Relaxed structures from a DFT study of the reaction N-MoCl4* + NH3 → N-MoCl3(NH2)* + HCl (co-reactant's ligand exchange; following N-H* + MoCl5 → N-MoCl4* + HCl; the grafted Mo is bonded to one N of the surface; one surface proton has also moved) on β-Si3N4(0001) with 6.0 NH2 and 6.0 NH per nm²

They can include metastable forms and reference structures, such as a clean host or a free molecule. Learned potentials proposed many of the starting structures, and made any amorphous part.

A slab (Cl4H44MoN69Si45, net moment 1 μB), relaxed in r2SCAN+rVV10 with the first 60 atoms held:
163
Lattice="13.1581 0 0 -6.5791 11.3953 0 0 0 22.5" pbc="T T F"
H 10.907 0.976 6
H 6.859 1.361 6
H 1.971 1.461 6
H 4.328 4.775 6
H 0.28 5.159 6
H 8.55 5.26 6
H -2.251 8.573 6
H 6.859 8.958 6
H 1.971 9.058 6
H 4.546 1.866 6.36
H -0.657 2.727 6.36
H 9.269 3.005 6.359
H -2.033 5.664 6.36
H 5.922 6.525 6.36
H 2.689 6.803 6.359
H 4.546 9.463 6.36
H -0.657 10.323 6.36
H -3.89 10.602 6.359
N 8.772 0 7.197
Si 10.487 0.212 7.197
Si 7.731 1.379 7.197
Si 1.52 2.207 7.197
N -0.203 2.392 7.197
N 4.609 2.426 7.197
N 8.752 2.779 7.197
N 2.193 3.798 7.197
Si 3.908 4.011 7.197
Si 1.152 5.177 7.197
Si 8.099 6.006 7.197
N -1.97 6.225 7.197
N 6.376 6.191 7.197
N 2.173 6.577 7.197
N -4.386 7.597 7.197
Si -2.672 7.809 7.197
Si 7.731 8.975 7.197
Si 1.52 9.804 7.197
N -0.203 9.989 7.197
N 4.609 10.023 7.197
N -4.406 10.375 7.197
N 4.386 0 8.649
N 10.985 1.02 8.649
N 1.97 1.372 8.649
N 6.783 1.406 8.649
Si 5.059 1.591 8.649
Si -1.152 2.42 8.649
Si 9.251 3.586 8.649
N -2.193 3.799 8.649
N 4.406 4.818 8.649
N 0.203 5.205 8.649
N 8.549 5.171 8.649
Si -1.52 5.389 8.649
Si 5.427 6.218 8.649
Si 2.672 7.384 8.649
N 4.386 7.597 8.649
N -2.173 8.617 8.649
N 1.97 8.969 8.649
N 6.782 9.003 8.649
Si 5.059 9.188 8.649
Si -1.152 10.017 8.649
Si -3.908 11.183 8.649
Si 10.493 0.202 10.106
Si 7.738 1.392 10.105
Si 1.504 2.205 10.102
N -0.219 2.397 10.096
N 4.619 2.418 10.096
N 8.763 2.79 10.094
N 2.189 3.799 10.124
Si 3.91 3.998 10.098
Si 1.153 5.179 10.099
Si 8.09 6.008 10.101
N -1.962 6.215 10.09
N 6.362 6.186 10.091
N 2.187 6.583 10.105
N -4.386 7.599 10.12
Si -2.667 7.801 10.103
Si 7.741 8.99 10.103
Si 1.5 9.81 10.095
N -0.219 9.987 10.097
N 4.611 10.006 10.1
N -4.397 10.393 10.095
N 2.192 11.391 10.125
Si 2.706 7.429 11.512
N 4.389 0.006 11.649
N 10.989 1.002 11.558
N 1.961 1.386 11.554
N 6.798 1.425 11.554
Si 5.084 1.59 11.56
Si -1.167 2.406 11.559
Si 9.242 3.601 11.56
N -2.194 3.799 11.646
N 4.38 4.824 11.551
N 0.209 5.236 11.555
N 8.535 5.177 11.55
Si -1.525 5.39 11.555
Si 5.431 6.2 11.554
N -2.169 8.602 11.552
N 1.943 8.961 11.561
N 6.802 9.019 11.555
Si 5.091 9.197 11.566
Si -1.169 10.006 11.561
Si -3.909 11.204 11.559
N 4.4 7.597 11.65
N -0.146 2.427 12.927
N 4.584 2.468 12.94
N 8.741 2.74 12.942
N 6.428 6.213 12.933
N -2.024 6.259 12.933
N -0.156 10.006 12.939
N 4.555 10.055 12.936
N -4.411 10.34 12.938
Si 10.484 0.239 13.04
Si 7.709 1.382 13.038
Si 1.545 2.204 13.025
Si 3.912 4.024 13.02
Si 1.078 5.084 13.028
Si 8.126 6.009 13.021
N 2.184 6.553 13.014
Si -2.684 7.838 13.027
Si 7.732 8.969 13.027
Si 1.531 9.859 12.991
N 8.774 0.021 13.133
N 2.2 3.811 13.149
N -4.387 7.601 13.152
H 9.477 2.716 13.648
H -2.452 5.631 13.615
H 3.039 6.286 13.559
H 6.092 6.9 13.609
H 1.752 7.257 13.633
H -3.665 10.307 13.634
H 4.222 1.84 13.656
H -0.541 2.981 13.683
H 4.398 9.461 13.744
H -0.517 10.634 13.658
N 6.731 1.266 14.435
N 2.113 1.414 14.438
N 4.278 5.013 14.369
N 0.124 5.139 14.43
N 8.696 5.197 14.425
N -2.279 8.743 14.425
N 6.758 8.879 14.429
N 1.97 8.976 14.439
N 10.9 1.114 14.452
H -0.597 5.846 14.474
H 1.812 0.469 14.621
H 8.375 4.26 14.618
H 5.229 5.287 14.557
H 11.878 1.24 14.667
H 6.104 2.017 14.676
H -1.316 8.886 14.692
H 6.137 9.616 14.719
H 3.737 4.925 15.218
H 7.155 8.425 15.238
H -2.813 8.505 15.25
H 10.392 0.809 15.278
H 7.181 0.873 15.256
H 2.112 1.971 15.281
H 0.643 5.121 15.301
H 8.733 5.752 15.269
Mo 2.109 8.877 16.151
Cl 2.267 6.553 16.627
Cl 4.412 8.955 16.61
Cl 2.077 11.138 16.821
Cl -0.084 8.746 16.957

A slab (Cl4H44MoN69Si45, net moment 1 μB), relaxed in r2SCAN+rVV10 with the first 60 atoms held:
163
Lattice="13.1581 0 0 -6.5791 11.3953 0 0 0 22.5" pbc="T T F"
H 10.907 0.976 6
H 6.859 1.361 6
H 1.971 1.461 6
H 4.328 4.775 6
H 0.28 5.159 6
H 8.55 5.26 6
H -2.251 8.573 6
H 6.859 8.958 6
H 1.971 9.058 6
H 4.546 1.866 6.36
H -0.657 2.727 6.36
H 9.268 3.005 6.359
H -2.033 5.664 6.36
H 5.922 6.525 6.36
H 2.69 6.803 6.359
H 4.546 9.463 6.36
H -0.657 10.323 6.36
H -3.89 10.602 6.359
N 8.772 0 7.197
Si 10.487 0.212 7.197
Si 7.731 1.378 7.197
Si 1.52 2.207 7.197
N -0.203 2.392 7.197
N 4.609 2.426 7.197
N 8.752 2.779 7.197
N 2.193 3.798 7.197
Si 3.908 4.011 7.197
Si 1.152 5.177 7.197
Si 8.099 6.006 7.197
N -1.97 6.225 7.197
N 6.376 6.19 7.197
N 2.173 6.577 7.197
N -4.386 7.597 7.197
Si -2.672 7.809 7.197
Si 7.731 8.975 7.197
Si 1.52 9.804 7.197
N -0.203 9.989 7.197
N 4.609 10.023 7.197
N -4.406 10.375 7.197
N 4.386 0 8.649
N 10.985 1.02 8.649
N 1.97 1.372 8.649
N 6.782 1.406 8.649
Si 5.059 1.591 8.649
Si -1.152 2.42 8.649
Si 9.251 3.586 8.649
N -2.193 3.798 8.649
N 4.406 4.818 8.649
N 0.203 5.205 8.649
N 8.549 5.171 8.649
Si -1.52 5.39 8.649
Si 5.427 6.218 8.649
Si 2.672 7.384 8.649
N 4.386 7.597 8.649
N -2.173 8.617 8.649
N 1.97 8.969 8.649
N 6.782 9.003 8.649
Si 5.059 9.188 8.649
Si -1.152 10.017 8.649
Si -3.908 11.183 8.649
N 8.774 -0.001 10.121
Si 10.494 0.197 10.103
Si 7.737 1.385 10.102
Si 1.508 2.207 10.107
N -0.22 2.399 10.1
N 4.613 2.411 10.094
N 8.755 2.793 10.091
N 2.19 3.801 10.125
Si 3.916 3.998 10.106
Si 1.166 5.191 10.095
Si 8.086 6.01 10.098
N -1.972 6.21 10.105
N 6.363 6.187 10.097
N 2.179 6.592 10.097
N -4.383 7.6 10.124
Si -2.67 7.808 10.099
Si 7.736 8.99 10.102
Si 1.511 9.804 10.103
N -0.216 9.987 10.091
N 4.62 10.007 10.095
N -4.394 10.387 10.096
Si -1.498 5.337 11.512
N 4.387 0.001 11.646
N 10.989 0.995 11.555
N 1.952 1.378 11.558
N 6.794 1.415 11.55
Si 5.077 1.59 11.561
Si -1.16 2.388 11.566
Si 9.233 3.592 11.555
N 4.414 4.796 11.554
N 0.209 5.232 11.562
N 8.567 5.191 11.551
Si 5.414 6.198 11.56
Si 2.67 7.405 11.561
N 4.389 7.591 11.648
N -2.15 8.596 11.555
N 1.955 8.972 11.552
N 6.798 9.004 11.554
Si 5.078 9.179 11.559
Si -1.148 10.021 11.555
Si -3.912 11.203 11.559
N 10.958 3.786 11.651
N -0.149 2.423 12.936
N 4.581 2.456 12.942
N 8.744 2.722 12.934
N 6.425 6.192 12.94
N 2.164 6.528 12.939
N -0.147 10.016 12.933
N 4.581 10.046 12.938
N -4.405 10.309 12.928
Si 10.48 0.215 13.027
Si 7.719 1.353 13.021
Si 1.544 2.197 13.04
Si 3.921 4.028 13.038
Si 1.194 5.14 12.991
Si 8.108 5.996 13.02
N -1.995 6.227 13.014
Si -2.716 7.92 13.029
Si 7.715 8.956 13.025
Si 1.551 9.801 13.028
N 2.21 3.787 13.133
N -4.379 7.585 13.149
N 2.196 11.394 13.151
H 4.194 1.831 13.649
H 9.507 2.669 13.609
H -2.653 5.62 13.558
H -1.169 6.251 13.632
H 4.179 9.417 13.634
H -0.479 10.697 13.618
H -0.584 2.855 13.746
H 2.888 6.526 13.658
H 6.062 6.82 13.655
H -3.731 10.379 13.686
N 10.887 1.104 14.429
N 6.732 1.265 14.426
N 4.311 4.934 14.435
N 0.21 5.202 14.439
N 8.78 5.185 14.369
N -2.192 8.716 14.432
N 6.748 8.858 14.439
N 2.133 8.998 14.425
N 2.094 1.4 14.453
H -1.217 8.979 14.486
H 6.083 2.012 14.622
H 8.543 4.224 14.558
H 6.081 9.591 14.626
H 1.71 0.494 14.673
H 11.837 1.273 14.719
H 5.274 5.101 14.675
H 1.776 8.092 14.692
H 10.296 0.988 15.239
H 8.976 5.697 15.219
H 7.193 0.951 15.268
H 2.087 1.996 15.277
H 3.745 4.742 15.255
H -2.478 8.28 15.302
H 7.228 8.573 15.281
H 2.194 9.579 15.25
Mo 0.054 5.13 16.151
Cl -1.017 3.09 16.609
Cl -2.041 6.143 16.63
Cl 2.034 4.038 16.822
Cl 1.027 7.101 16.955

A slab (Cl4H47MoN70Si45, net moment 1 μB), relaxed in r2SCAN+rVV10 with the first 60 atoms held:
167
Lattice="13.1581 0 0 -6.5791 11.3953 0 0 0 25" pbc="T T F"
H 10.907 0.976 6
H 6.859 1.361 6
H 1.971 1.461 6
H 4.328 4.775 6
H 0.28 5.159 6
H 8.55 5.26 6
H -2.251 8.573 6
H 6.859 8.958 6
H 1.971 9.058 6
H 4.546 1.866 6.36
H -0.657 2.727 6.36
H 9.268 3.005 6.359
H -2.033 5.664 6.36
H 5.922 6.525 6.36
H 2.69 6.803 6.359
H 4.546 9.463 6.36
H -0.657 10.323 6.36
H -3.89 10.602 6.359
N 8.772 0 7.197
Si 10.487 0.212 7.197
Si 7.731 1.378 7.197
Si 1.52 2.207 7.197
N -0.203 2.392 7.197
N 4.609 2.426 7.197
N 8.752 2.779 7.197
N 2.193 3.798 7.197
Si 3.908 4.011 7.197
Si 1.152 5.177 7.197
Si 8.099 6.006 7.197
N -1.97 6.225 7.197
N 6.376 6.19 7.197
N 2.173 6.577 7.197
N -4.386 7.597 7.197
Si -2.672 7.809 7.197
Si 7.731 8.975 7.197
Si 1.52 9.804 7.197
N -0.203 9.989 7.197
N 4.609 10.023 7.197
N -4.406 10.375 7.197
N 4.386 0 8.649
N 10.985 1.02 8.649
N 1.97 1.372 8.649
N 6.782 1.406 8.649
Si 5.059 1.591 8.649
Si -1.152 2.42 8.649
Si 9.251 3.586 8.649
N -2.193 3.798 8.649
N 4.406 4.818 8.649
N 0.203 5.205 8.649
N 8.549 5.171 8.649
Si -1.52 5.39 8.649
Si 5.427 6.218 8.649
Si 2.672 7.384 8.649
N 4.386 7.597 8.649
N -2.173 8.617 8.649
N 1.97 8.969 8.649
N 6.782 9.003 8.649
Si 5.059 9.188 8.649
Si -1.152 10.017 8.649
Si -3.908 11.183 8.649
N 8.774 0 10.119
Si 10.494 0.197 10.102
Si 7.737 1.385 10.101
Si 1.507 2.208 10.106
N -0.22 2.401 10.101
N 4.612 2.411 10.093
N 8.756 2.793 10.091
N 2.188 3.802 10.126
Si 3.914 3.998 10.105
Si 1.164 5.191 10.101
Si 8.086 6.011 10.098
N -1.969 6.209 10.108
N 6.364 6.187 10.095
N 2.178 6.592 10.098
N -4.382 7.6 10.124
Si -2.669 7.807 10.1
Si 7.737 8.99 10.101
Si 1.51 9.805 10.101
N -0.216 9.988 10.09
N 4.62 10.007 10.094
N -4.394 10.387 10.096
N 6.793 1.418 11.549
N 8.568 5.192 11.55
Si -1.494 5.339 11.517
N 1.955 8.972 11.548
N 4.386 0 11.646
N 10.99 0.997 11.553
N 1.951 1.379 11.558
Si 5.075 1.591 11.56
Si -1.16 2.39 11.568
Si 9.234 3.594 11.553
N 4.414 4.796 11.552
N 0.212 5.234 11.575
Si 5.413 6.198 11.558
Si 2.669 7.404 11.562
N 4.388 7.59 11.646
N -2.148 8.595 11.556
N 6.799 9.003 11.552
Si 5.078 9.177 11.556
Si -1.148 10.021 11.555
Si -3.913 11.204 11.559
N 10.959 3.788 11.653
N -0.15 2.427 12.939
N 4.578 2.456 12.941
N 8.745 2.724 12.932
N 6.426 6.196 12.935
N 2.163 6.533 12.945
N -0.146 10.017 12.933
N 4.58 10.044 12.932
N -4.405 10.308 12.926
Si 10.479 0.211 13.02
Si 7.72 1.355 13.016
Si 1.544 2.2 13.039
Si 3.92 4.031 13.036
Si 1.189 5.145 13.017
Si 8.108 5.997 13.018
N -1.988 6.227 13.025
Si -2.713 7.921 13.03
Si 7.716 8.954 13.022
Si 1.553 9.804 13.02
N 8.774 0.002 13.142
N 2.21 3.79 13.138
N -4.376 7.584 13.152
H 4.184 1.831 13.644
H 9.509 2.669 13.606
H -2.648 5.62 13.566
H -1.164 6.251 13.646
H 4.172 9.416 13.626
H -0.474 10.704 13.614
H 2.887 6.538 13.664
H 6.062 6.823 13.651
H -3.727 10.373 13.681
H -0.583 2.854 13.752
N 10.886 1.087 14.425
N 6.731 1.267 14.422
N 2.096 1.395 14.448
N 4.323 4.94 14.426
N 8.77 5.181 14.368
N -2.191 8.73 14.428
N 6.744 8.86 14.434
N 2.153 9.009 14.413
N 0.251 5.209 14.501
H -1.216 8.993 14.471
H 6.076 2.011 14.611
H 8.533 4.219 14.551
H 6.075 9.595 14.611
H 1.708 0.489 14.661
H 11.832 1.272 14.714
H 5.29 5.103 14.656
H 1.793 8.108 14.692
H 10.287 0.993 15.23
H 8.979 5.69 15.216
H 2.212 9.598 15.233
H 7.194 0.961 15.266
H 2.086 1.991 15.272
H 3.762 4.744 15.25
H -2.464 8.284 15.297
H 7.225 8.587 15.279
Mo 0.043 5.15 16.232
Cl -1.062 3.059 16.497
Cl -2.094 6.188 16.589
Cl 2.094 4.012 16.751
Cl 1.054 7.21 16.858
N -0.033 5.022 18.624
H -0.195 4.067 18.92
H 0.852 5.338 19.002
H -0.773 5.609 18.991

A slab (Cl4H47MoN70Si45, net moment 1 μB), relaxed in r2SCAN+rVV10 with the first 60 atoms held:
167
Lattice="13.1581 0 0 -6.5791 11.3953 0 0 0 25" pbc="T T F"
H 10.907 0.976 6
H 6.859 1.361 6
H 1.971 1.461 6
H 4.328 4.775 6
H 0.28 5.159 6
H 8.55 5.26 6
H -2.251 8.573 6
H 6.859 8.958 6
H 1.971 9.058 6
H 4.546 1.866 6.36
H -0.657 2.727 6.36
H 9.268 3.005 6.359
H -2.033 5.664 6.36
H 5.922 6.525 6.36
H 2.69 6.803 6.359
H 4.546 9.463 6.36
H -0.657 10.323 6.36
H -3.89 10.602 6.359
N 8.772 0 7.197
Si 10.487 0.212 7.197
Si 7.731 1.378 7.197
Si 1.52 2.207 7.197
N -0.203 2.392 7.197
N 4.609 2.426 7.197
N 8.752 2.779 7.197
N 2.193 3.798 7.197
Si 3.908 4.011 7.197
Si 1.152 5.177 7.197
Si 8.099 6.006 7.197
N -1.97 6.225 7.197
N 6.376 6.19 7.197
N 2.173 6.577 7.197
N -4.386 7.597 7.197
Si -2.672 7.809 7.197
Si 7.731 8.975 7.197
Si 1.52 9.804 7.197
N -0.203 9.989 7.197
N 4.609 10.023 7.197
N -4.406 10.375 7.197
N 4.386 0 8.649
N 10.985 1.02 8.649
N 1.97 1.372 8.649
N 6.782 1.406 8.649
Si 5.059 1.591 8.649
Si -1.152 2.42 8.649
Si 9.251 3.586 8.649
N -2.193 3.798 8.649
N 4.406 4.818 8.649
N 0.203 5.205 8.649
N 8.549 5.171 8.649
Si -1.52 5.39 8.649
Si 5.427 6.218 8.649
Si 2.672 7.384 8.649
N 4.386 7.597 8.649
N -2.173 8.617 8.649
N 1.97 8.969 8.649
N 6.782 9.003 8.649
Si 5.059 9.188 8.649
Si -1.152 10.017 8.649
Si -3.908 11.183 8.649
Si 10.493 0.197 10.105
Si 7.737 1.384 10.1
Si 1.508 2.207 10.106
N -0.219 2.399 10.101
N 4.611 2.411 10.092
N 8.755 2.792 10.09
N 2.19 3.802 10.126
Si 3.915 3.997 10.104
Si 1.167 5.192 10.095
Si 8.087 6.011 10.097
N -1.97 6.21 10.107
N 6.364 6.189 10.095
N 2.179 6.593 10.099
N -4.382 7.601 10.126
Si -2.669 7.808 10.101
Si 7.736 8.99 10.103
Si 1.51 9.805 10.103
N -0.218 9.985 10.093
N 4.621 10.008 10.095
N -4.394 10.387 10.097
N 2.194 11.394 10.116
N 6.791 1.415 11.546
N 8.569 5.191 11.548
Si -1.497 5.333 11.51
N 10.986 0.995 11.555
N 1.959 1.379 11.557
Si 5.075 1.588 11.557
Si -1.161 2.382 11.567
Si 9.234 3.59 11.552
N 10.959 3.784 11.65
N 4.416 4.798 11.55
N 0.211 5.231 11.564
Si 5.412 6.203 11.556
Si 2.668 7.409 11.563
N 4.387 7.596 11.65
N -2.148 8.593 11.562
N 1.954 8.975 11.553
N 6.799 9.004 11.555
Si 5.078 9.185 11.562
Si -1.146 10.019 11.561
Si -3.91 11.202 11.559
N -2.191 11.393 11.647
N -0.142 2.421 12.931
N 4.577 2.453 12.937
N 8.739 2.725 12.929
N 6.423 6.202 12.933
N 2.16 6.531 12.942
N -0.148 10.013 12.942
N 4.59 10.056 12.941
N -4.402 10.309 12.929
Si 10.478 0.222 13.04
Si 7.714 1.354 13.018
Si 1.548 2.199 13.038
Si 3.927 4.029 13.033
Si 1.197 5.137 12.99
Si 8.103 5.996 13.013
N -1.995 6.218 13.015
Si -2.714 7.913 13.034
Si 7.717 8.956 13.026
Si 1.553 9.808 13.029
N 8.773 0.006 13.134
N 2.216 3.788 13.137
N -4.378 7.582 13.154
H 4.184 1.829 13.642
H 9.477 2.705 13.63
H -2.651 5.61 13.558
H -1.169 6.246 13.631
H 6.065 6.836 13.645
H 4.194 9.429 13.641
H -0.47 10.698 13.63
H 2.884 6.535 13.661
H -3.731 10.384 13.689
H -0.6 2.775 13.764
N 6.726 1.265 14.424
N 4.332 4.938 14.422
N 8.754 5.173 14.367
N -2.183 8.684 14.449
N 6.75 8.86 14.44
N 2.147 9.011 14.426
N 10.893 1.065 14.454
N 2.098 1.407 14.457
H 8.513 4.21 14.547
N 0.222 5.194 14.451
H -1.214 8.963 14.508
H 6.06 2.014 14.558
H 5.299 5.113 14.642
H 6.081 9.592 14.625
H 1.707 0.504 14.683
H 1.772 8.119 14.712
H 11.83 1.196 14.795
H 10.203 1.274 15.165
H 8.939 5.687 15.217
H 2.226 9.61 15.237
H 7.286 1.149 15.262
H 2.094 2.005 15.277
H 3.777 4.759 15.252
H -2.48 8.253 15.317
H 7.232 8.58 15.283
Mo 0.079 5.122 16.161
N 9.021 2.571 16.627
Cl -0.745 2.955 16.629
H 9.816 3.207 16.617
Cl -2.118 5.89 16.65
H 8.202 3.14 16.819
Cl 2.145 4.251 16.878
Cl 0.813 7.206 16.93
H 9.154 2.001 17.457

A slab (Cl4H47MoN70Si45, net moment 1 μB), relaxed in r2SCAN+rVV10 with the first 60 atoms held:
167
Lattice="13.1581 0 0 -6.5791 11.3953 0 0 0 25" pbc="T T F"
H 10.907 0.976 6
H 6.859 1.361 6
H 1.971 1.461 6
H 4.328 4.775 6
H 0.28 5.159 6
H 8.55 5.26 6
H -2.251 8.573 6
H 6.859 8.958 6
H 1.971 9.058 6
H 4.546 1.866 6.36
H -0.657 2.727 6.36
H 9.268 3.005 6.359
H -2.033 5.664 6.36
H 5.922 6.525 6.36
H 2.69 6.803 6.359
H 4.546 9.463 6.36
H -0.657 10.323 6.36
H -3.89 10.602 6.359
N 8.772 0 7.197
Si 10.487 0.212 7.197
Si 7.731 1.378 7.197
Si 1.52 2.207 7.197
N -0.203 2.392 7.197
N 4.609 2.426 7.197
N 8.752 2.779 7.197
N 2.193 3.798 7.197
Si 3.908 4.011 7.197
Si 1.152 5.177 7.197
Si 8.099 6.006 7.197
N -1.97 6.225 7.197
N 6.376 6.19 7.197
N 2.173 6.577 7.197
N -4.386 7.597 7.197
Si -2.672 7.809 7.197
Si 7.731 8.975 7.197
Si 1.52 9.804 7.197
N -0.203 9.989 7.197
N 4.609 10.023 7.197
N -4.406 10.375 7.197
N 4.386 0 8.649
N 10.985 1.02 8.649
N 1.97 1.372 8.649
N 6.782 1.406 8.649
Si 5.059 1.591 8.649
Si -1.152 2.42 8.649
Si 9.251 3.586 8.649
N -2.193 3.798 8.649
N 4.406 4.818 8.649
N 0.203 5.205 8.649
N 8.549 5.171 8.649
Si -1.52 5.39 8.649
Si 5.427 6.218 8.649
Si 2.672 7.384 8.649
N 4.386 7.597 8.649
N -2.173 8.617 8.649
N 1.97 8.969 8.649
N 6.782 9.003 8.649
Si 5.059 9.188 8.649
Si -1.152 10.017 8.649
Si -3.908 11.183 8.649
N 8.774 0 10.119
Si 10.494 0.197 10.102
Si 7.737 1.385 10.101
Si 1.507 2.208 10.106
N -0.22 2.401 10.101
N 4.612 2.411 10.093
N 8.756 2.793 10.091
N 2.189 3.801 10.126
Si 3.914 3.998 10.105
Si 1.164 5.191 10.102
Si 8.086 6.011 10.097
N -1.97 6.209 10.108
N 6.364 6.187 10.095
N 2.178 6.592 10.098
N -4.382 7.601 10.124
Si -2.669 7.807 10.1
Si 7.737 8.99 10.101
Si 1.51 9.805 10.101
N -0.216 9.988 10.09
N 4.62 10.007 10.094
N -4.395 10.387 10.096
N 6.793 1.418 11.549
N 8.568 5.191 11.549
Si -1.495 5.339 11.517
N 1.956 8.972 11.548
N 4.386 0.001 11.646
N 10.99 0.997 11.553
N 1.951 1.379 11.558
Si 5.074 1.591 11.56
Si -1.16 2.39 11.568
Si 9.234 3.593 11.553
N 4.414 4.796 11.552
N 0.211 5.234 11.575
Si 5.414 6.198 11.558
Si 2.669 7.404 11.563
N 4.388 7.59 11.646
N -2.148 8.595 11.556
N 6.799 9.003 11.553
Si 5.078 9.177 11.556
Si -1.148 10.021 11.555
Si -3.913 11.204 11.559
N 10.959 3.788 11.652
N -0.15 2.426 12.94
N 4.578 2.457 12.941
N 8.745 2.723 12.932
N 6.426 6.196 12.935
N 2.163 6.533 12.945
N -0.145 10.017 12.932
N 4.581 10.044 12.934
N -4.406 10.308 12.926
Si 10.479 0.211 13.02
Si 7.72 1.355 13.016
Si 1.544 2.201 13.04
Si 3.919 4.031 13.036
Si 1.187 5.146 13.018
Si 8.108 5.997 13.017
N -1.989 6.227 13.025
Si -2.713 7.921 13.03
Si 7.716 8.954 13.022
Si 1.553 9.804 13.02
N 8.774 0.002 13.142
N 2.209 3.79 13.137
N -4.375 7.584 13.15
H 4.185 1.832 13.645
H 9.51 2.666 13.605
H -2.649 5.621 13.566
H -1.164 6.252 13.645
H 4.17 9.416 13.626
H -0.475 10.701 13.615
H 2.888 6.536 13.664
H 6.063 6.822 13.651
H -3.729 10.376 13.682
H -0.582 2.856 13.752
N 10.884 1.091 14.424
N 6.731 1.267 14.423
N 2.096 1.397 14.449
N 4.321 4.941 14.426
N 8.773 5.18 14.366
N -2.192 8.731 14.428
N 6.747 8.857 14.436
N 2.155 9.008 14.412
H 8.538 4.217 14.547
N 0.247 5.211 14.5
H -1.216 8.989 14.476
H 6.079 2.012 14.613
H 6.074 9.587 14.614
H 1.706 0.492 14.665
H 11.829 1.278 14.712
H 5.288 5.103 14.656
H 1.795 8.106 14.689
H 10.287 0.99 15.23
H 3.761 4.745 15.25
H 8.977 5.688 15.215
H 2.209 9.595 15.234
H 7.195 0.959 15.265
H 2.087 1.995 15.271
H -2.472 8.287 15.296
H 7.232 8.583 15.279
Mo 0.035 5.155 16.231
Cl -1.072 3.065 16.499
Cl -2.103 6.192 16.588
Cl 2.09 4.019 16.749
Cl 1.041 7.219 16.856
N -0.034 5.017 18.622
H -0.114 4.049 18.913
H 0.82 5.406 19.003
H -0.822 5.536 18.992

A slab (Cl3H46MoN70Si45, net moment 1 μB), relaxed in r2SCAN+rVV10 with the first 60 atoms held:
165
Lattice="13.1581 0 0 -6.5791 11.3953 0 0 0 25" pbc="T T F"
H 10.907 0.976 6
H 6.859 1.361 6
H 1.971 1.461 6
H 4.328 4.775 6
H 0.28 5.159 6
H 8.55 5.26 6
H -2.251 8.573 6
H 6.859 8.958 6
H 1.971 9.058 6
H 4.546 1.866 6.36
H -0.657 2.727 6.36
H 9.268 3.005 6.359
H -2.033 5.664 6.36
H 5.922 6.525 6.36
H 2.69 6.803 6.359
H 4.546 9.463 6.36
H -0.657 10.323 6.36
H -3.89 10.602 6.359
N 8.772 0 7.197
Si 10.487 0.212 7.197
Si 7.731 1.378 7.197
Si 1.52 2.207 7.197
N -0.203 2.392 7.197
N 4.609 2.426 7.197
N 8.752 2.779 7.197
N 2.193 3.798 7.197
Si 3.908 4.011 7.197
Si 1.152 5.177 7.197
Si 8.099 6.006 7.197
N -1.97 6.225 7.197
N 6.376 6.19 7.197
N 2.173 6.577 7.197
N -4.386 7.597 7.197
Si -2.672 7.809 7.197
Si 7.731 8.975 7.197
Si 1.52 9.804 7.197
N -0.203 9.989 7.197
N 4.609 10.023 7.197
N -4.406 10.375 7.197
N 4.386 0 8.649
N 10.985 1.02 8.649
N 1.97 1.372 8.649
N 6.782 1.406 8.649
Si 5.059 1.591 8.649
Si -1.152 2.42 8.649
Si 9.251 3.586 8.649
N -2.193 3.798 8.649
N 4.406 4.818 8.649
N 0.203 5.205 8.649
N 8.549 5.171 8.649
Si -1.52 5.39 8.649
Si 5.427 6.218 8.649
Si 2.672 7.384 8.649
N 4.386 7.597 8.649
N -2.173 8.617 8.649
N 1.97 8.969 8.649
N 6.782 9.003 8.649
Si 5.059 9.188 8.649
Si -1.152 10.017 8.649
Si -3.908 11.183 8.649
N 8.774 0 10.121
Si 10.494 0.197 10.104
Si 7.736 1.385 10.101
Si 1.508 2.207 10.105
N -0.219 2.397 10.099
N 4.614 2.411 10.095
N 8.754 2.792 10.09
N 2.19 3.8 10.126
Si 3.914 3.998 10.106
Si 1.166 5.192 10.097
Si 8.085 6.009 10.099
N -1.974 6.209 10.103
N 6.362 6.187 10.098
N 2.181 6.592 10.096
N -4.384 7.6 10.126
Si -2.67 7.807 10.101
Si 7.737 8.99 10.102
Si 1.51 9.806 10.102
N -0.217 9.985 10.093
N 4.622 10.009 10.096
N -4.392 10.386 10.096
Si -1.498 5.335 11.507
N 1.96 8.976 11.549
N 10.99 0.997 11.556
N 1.954 1.374 11.556
N 6.794 1.414 11.552
Si 5.077 1.59 11.562
Si -1.16 2.39 11.564
Si 9.231 3.591 11.553
N 10.957 3.783 11.644
N 4.408 4.798 11.556
N 0.21 5.234 11.559
N 8.559 5.188 11.551
Si 5.41 6.2 11.56
Si 2.674 7.408 11.556
N 4.391 7.597 11.647
N -2.148 8.589 11.564
N 6.801 9.008 11.557
Si 5.081 9.185 11.562
Si -1.146 10.014 11.562
Si -3.907 11.2 11.558
N -2.189 11.393 11.651
N -0.15 2.424 12.935
N 4.577 2.46 12.942
N 8.744 2.721 12.932
N 6.415 6.189 12.942
N 2.174 6.53 12.931
N -0.144 10.004 12.941
N 4.586 10.054 12.944
N -4.391 10.3 12.929
Si 10.484 0.224 13.032
Si 7.72 1.352 13.021
Si 1.544 2.202 13.031
Si 3.908 4.03 13.038
Si 1.182 5.155 13.006
Si 8.098 5.993 13.019
N -2.012 6.204 13.004
Si -2.708 7.893 13.034
Si 7.721 8.951 13.024
Si 1.557 9.801 13.025
N 2.198 3.792 13.142
N 8.779 0.001 13.157
N 8.78 7.578 13.153
H -2.686 5.596 13.525
H 4.186 1.835 13.647
H 9.509 2.666 13.606
H -1.185 6.167 13.641
H 4.176 9.422 13.633
H -0.482 10.673 13.634
H -0.567 2.892 13.734
H 2.894 6.538 13.651
H 6.052 6.814 13.66
H -3.699 10.349 13.672
N 10.884 1.13 14.433
N 6.729 1.269 14.425
N 2.106 1.38 14.433
N 8.756 5.178 14.37
N 0.165 5.273 14.405
N 6.751 8.863 14.438
N 2.156 8.993 14.415
N 4.284 4.918 14.453
N -2.182 8.657 14.458
H -1.202 8.892 14.54
H 1.738 0.452 14.584
H 6.075 2.015 14.607
H 8.526 4.214 14.553
H 6.085 9.601 14.611
H 11.833 1.317 14.716
H 5.237 5.076 14.736
H 1.763 8.098 14.671
H 10.309 0.968 15.248
H 3.655 4.786 15.239
H 8.967 5.684 15.219
H 2.18 9.574 15.243
H 7.192 0.968 15.271
H 1.957 1.934 15.271
H -2.503 8.226 15.318
H 7.238 8.599 15.283
Mo 0.099 5.219 16.151
Cl -0.248 2.899 16.565
Cl -2.159 5.606 16.783
Cl 0.522 7.453 16.81
N 1.886 4.868 16.888
H 2.122 3.959 17.261
H 2.415 5.61 17.328
